Relaxed point defects in Mg2BeIr5B2 (P4/mbm)

Each is one defect in a periodic cell, named by the atoms that it adds and removes. Nearby atoms may have rearranged, and its site needn't be the most stable one. Unless it was free, the lattice is the bulk crystal's, which may come from another functional.

One Mg vacancy (B16Be8Ir40Mg15), relaxed in r2SCAN:
79
Lattice="0 9.2098 -5.7577 9.2098 0 -5.7577 0 -9.2098 -5.7577" pbc="T T T"
B 8.037 -3.399 -14.38
Ir 6.514 -3.959 -12.955
Ir 4.603 -0.002 -12.957
Ir 7.307 0.649 -12.96
Ir 5.254 2.702 -12.96
Ir 8.574 -1.883 -12.939
Mg 7.592 -6.223 -11.515
Be 4.616 -4.596 -11.515
B 8.043 -3.389 -11.515
Mg 6.214 -1.626 -11.515
B 3.407 -1.198 -11.515
Be 9.203 0.025 -11.515
B 5.798 1.193 -11.515
Mg 2.979 1.609 -11.515
Mg 7.6 2.995 -11.515
Be 4.63 4.598 -11.515
B 8.029 5.809 -11.515
Ir 7.309 -8.564 -10.078
Ir 5.251 -6.505 -10.078
Ir 6.514 -3.959 -10.076
Ir 3.956 -2.703 -10.064
Ir 8.574 -1.883 -10.092
Ir 1.902 -0.649 -10.064
Ir 4.603 -0.002 -10.074
Ir 7.307 0.649 -10.071
Ir 0.646 1.91 -10.076
Ir 5.254 2.702 -10.071
Ir 2.722 3.969 -10.092
Ir 6.525 5.252 -10.07
Ir 8.577 7.317 -10.07
B 8.037 -3.399 -8.651
B 1.206 3.432 -8.651
B 5.796 -8.018 -8.643
Mg 7.607 -6.207 -8.645
B 1.206 -5.778 -8.622
Be 4.624 -4.602 -8.641
Mg 6.221 -1.626 -8.636
B 3.397 -1.208 -8.61
Be 0.003 0.019 -8.641
B 5.796 1.191 -8.63
Mg 2.979 1.616 -8.636
Mg 7.607 3.003 -8.628
Be 4.624 4.608 -8.632
Mg 6.221 7.584 -8.637
Mg 1.62 -2.985 -8.518
Ir 0.646 -7.3 -7.197
Ir 2.722 -5.241 -7.181
Ir 0.011 -4.594 -7.16
Ir 6.525 -3.957 -7.203
Ir 3.966 -2.72 -7.164
Ir 8.577 -1.893 -7.203
Ir 1.885 -0.639 -7.164
Ir 4.6 -0.005 -7.199
Ir 7.309 0.646 -7.195
Ir 0.647 1.92 -7.203
Ir 5.251 2.704 -7.195
Ir 2.712 3.972 -7.203
Ir 0.015 4.62 -7.207
Ir 3.956 6.507 -7.209
Ir 1.902 8.561 -7.209
Be 0.009 -9.199 -5.758
B 1.216 -5.772 -5.758
Mg 6.233 -1.613 -5.758
B 3.363 -1.242 -5.758
B 5.793 1.188 -5.758
Mg 2.992 1.628 -5.758
B 1.204 3.424 -5.758
Mg 1.624 6.228 -5.758
Ir 0.011 -4.594 -4.356
Ir 3.966 -2.72 -4.351
Ir 1.885 -0.639 -4.351
Ir 4.6 -0.005 -4.316
Ir 0.647 1.92 -4.312
Ir 2.712 3.972 -4.312
Ir 0.015 4.62 -4.309
Mg 1.62 -2.985 -2.998
B 3.397 -1.208 -2.905
Be 0.003 0.019 -2.874
Mg 2.979 1.616 -2.879
